Relaxed crystal structures

Rb2HgBr2F2 (I4/mmm), relaxed in r2SCAN+rVV10:
{"group": "I4/mmm", "cell": {"a": 4.783, "c": 15.828}, "sites": [["Rb", "4e", 0, 0, 0.3864], ["Hg", "2a", 0, 0, 0], ["Br", "4e", 0, 0, 0.166], ["F", "4c", 0, 0.5, 0]]}

RbTlBr2 (Fm-3m), relaxed in r2SCAN+rVV10:
{"group": "Fm-3m", "cell": {"a": 8.013}, "sites": [["Rb", "4a", 0, 0, 0], ["Tl", "4b", 0.5, 0.5, 0.5], ["Br", "8c", 0.25, 0.25, 0.25]]}

CsBr3 (Pnma), no spin, relaxed in r2SCAN+rVV10:
{"group": "Pnma", "cell": {"a": 9.819, "b": 6.451, "c": 9.568}, "sites": [["Cs", "4c", 0.8163, 0.25, 0.4594], ["Br", "4c", 0.3794, 0.25, 0.5604], ["Br", "4c", 0.1763, 0.25, 0.3778], ["Br", "4c", 0.5639, 0.25, 0.7407]]}

CsRbBr4Cl2 (Pmn21), relaxed in r2SCAN+rVV10:
{"group": "Pmn2_1", "cell": {"a": 6.154, "b": 9.836, "c": 8.889}, "sites": [["Rb", "2a", 0, 0.582, 0.452], ["Cs", "2a", 0, 0.0795, 0.0509], ["Br", "2a", 0, 0.1271, 0.5556], ["Br", "2a", 0, 0.3234, 0.7266], ["Cl", "2a", 0, 0.9164, 0.3822], ["Br", "2a", 0, 0.62, 0.9484], ["Br", "2a", 0, 0.8077, 0.7649], ["Cl", "2a", 0, 0.4223, 0.1308]]}

CsRbBr4Cl2 (Pmn21), no spin, relaxed in r2SCAN+rVV10:
{"group": "Pmn2_1", "cell": {"a": 6.415, "b": 9.576, "c": 9.029}, "sites": [["Rb", "2a", 0, 0.5645, 0.452], ["Cs", "2a", 0, 0.0699, -0.011], ["Br", "2a", 0, 0.1241, 0.5172], ["Cl", "2a", 0, 0.3106, 0.6932], ["Br", "2a", 0, 0.9135, 0.3343], ["Br", "2a", 0, 0.6288, 0.9086], ["Cl", "2a", 0, 0.8055, 0.7213], ["Br", "2a", 0, 0.4312, 0.1041]]}

CsRbBr5Cl (Pmn21), relaxed in r2SCAN+rVV10:
{"group": "Pmn2_1", "cell": {"a": 6.243, "b": 9.835, "c": 9.093}, "sites": [["Rb", "2a", 0, 0.566, 0.452], ["Cs", "2a", 0, 0.0863, 0.0411], ["Br", "2a", 0, 0.1244, 0.5494], ["Br", "2a", 0, 0.3206, 0.7237], ["Br", "2a", 0, 0.9104, 0.3682], ["Br", "2a", 0, 0.6236, 0.9421], ["Br", "2a", 0, 0.808, 0.7585], ["Cl", "2a", 0, 0.4279, 0.1236]]}

CsRbBr5Cl (Pmn21), no spin, relaxed in r2SCAN+rVV10:
{"group": "Pmn2_1", "cell": {"a": 6.22, "b": 9.902, "c": 9.036}, "sites": [["Cs", "2a", 0, 0.5677, 0.452], ["Rb", "2a", 0, 0.0889, 0.0404], ["Br", "2a", 0, 0.1217, 0.5529], ["Br", "2a", 0, 0.3097, 0.7376], ["Br", "2a", 0, 0.9198, 0.3631], ["Br", "2a", 0, 0.6289, 0.9436], ["Br", "2a", 0, 0.8218, 0.7726], ["Cl", "2a", 0, 0.4205, 0.1155]]}

CsRbBr5Cl (Pmc21), no spin, relaxed in r2SCAN+rVV10:
{"group": "Pmc2_1", "cell": {"a": 6.2, "b": 9.076, "c": 9.87}, "sites": [["Cs", "2a", 0, 0.1901, 0.826], ["Br", "2a", 0, 0.3125, 0.3756], ["Cl", "2a", 0, 0.138, 0.169], ["Br", "2a", 0, 0.4849, 0.566], ["Rb", "2b", 0.5, 0.2759, 0.1718], ["Br", "2b", 0.5, 0.2064, 0.6257], ["Br", "2b", 0.5, 0.3917, 0.8294], ["Br", "2b", 0.5, 0.0207, 0.4355]]}

CsRbBr5Cl (P21/m), no spin, relaxed in r2SCAN+rVV10:
{"group": "P2_1/m", "cell": {"a": 9.867, "b": 6.204, "c": 9.082, "beta": 90.28}, "sites": [["Rb", "2e", 0.8345, 0.25, 0.4685], ["Br", "2e", 0.3725, 0.25, 0.5575], ["Cl", "2e", 0.1645, 0.25, 0.3888], ["Br", "2e", 0.5683, 0.25, 0.7273], ["Cs", "2e", 0.3202, 0.25, 0.0568], ["Br", "2e", 0.878, 0.25, 0.9503], ["Br", "2e", 0.6757, 0.25, 0.1416], ["Br", "2e", 0.0627, 0.25, 0.7641]]}

CsRbBr5Cl (R3m), relaxed in r2SCAN+rVV10:
{"group": "R3m", "cell": {"a": 6.225, "c": 24.058}, "sites": [["Cs", "3a", 0, 0, 0], ["Br", "3a", 0, 0, 0.148], ["Br", "3a", 0, 0, 0.2541], ["Br", "3a", 0, 0, 0.3604], ["Rb", "3a", 0, 0, 0.5069], ["Cl", "3a", 0, 0, 0.6456], ["Br", "3a", 0, 0, 0.7477], ["Br", "3a", 0, 0, 0.8521]]}

CsRbBr5Cl (P21), relaxed in r2SCAN+rVV10:
{"group": "P2_1", "cell": {"a": 8.071, "b": 8.709, "c": 8.302, "beta": 90.53}, "sites": [["Rb", "2a", -0.0426, 0, 0.6995], ["Cs", "2a", 0.5429, 0.5058, 0.7185], ["Br", "2a", 0.5432, 0.5517, 0.2531], ["Br", "2a", 0.7338, 0.7297, 0.4252], ["Br", "2a", 0.3671, 0.3702, 0.0855], ["Br", "2a", 0.0504, 0.5571, 0.7476], ["Br", "2a", 0.9111, 0.3638, 0.9222], ["Cl", "2a", 0.2057, 0.7353, 0.5644]]}
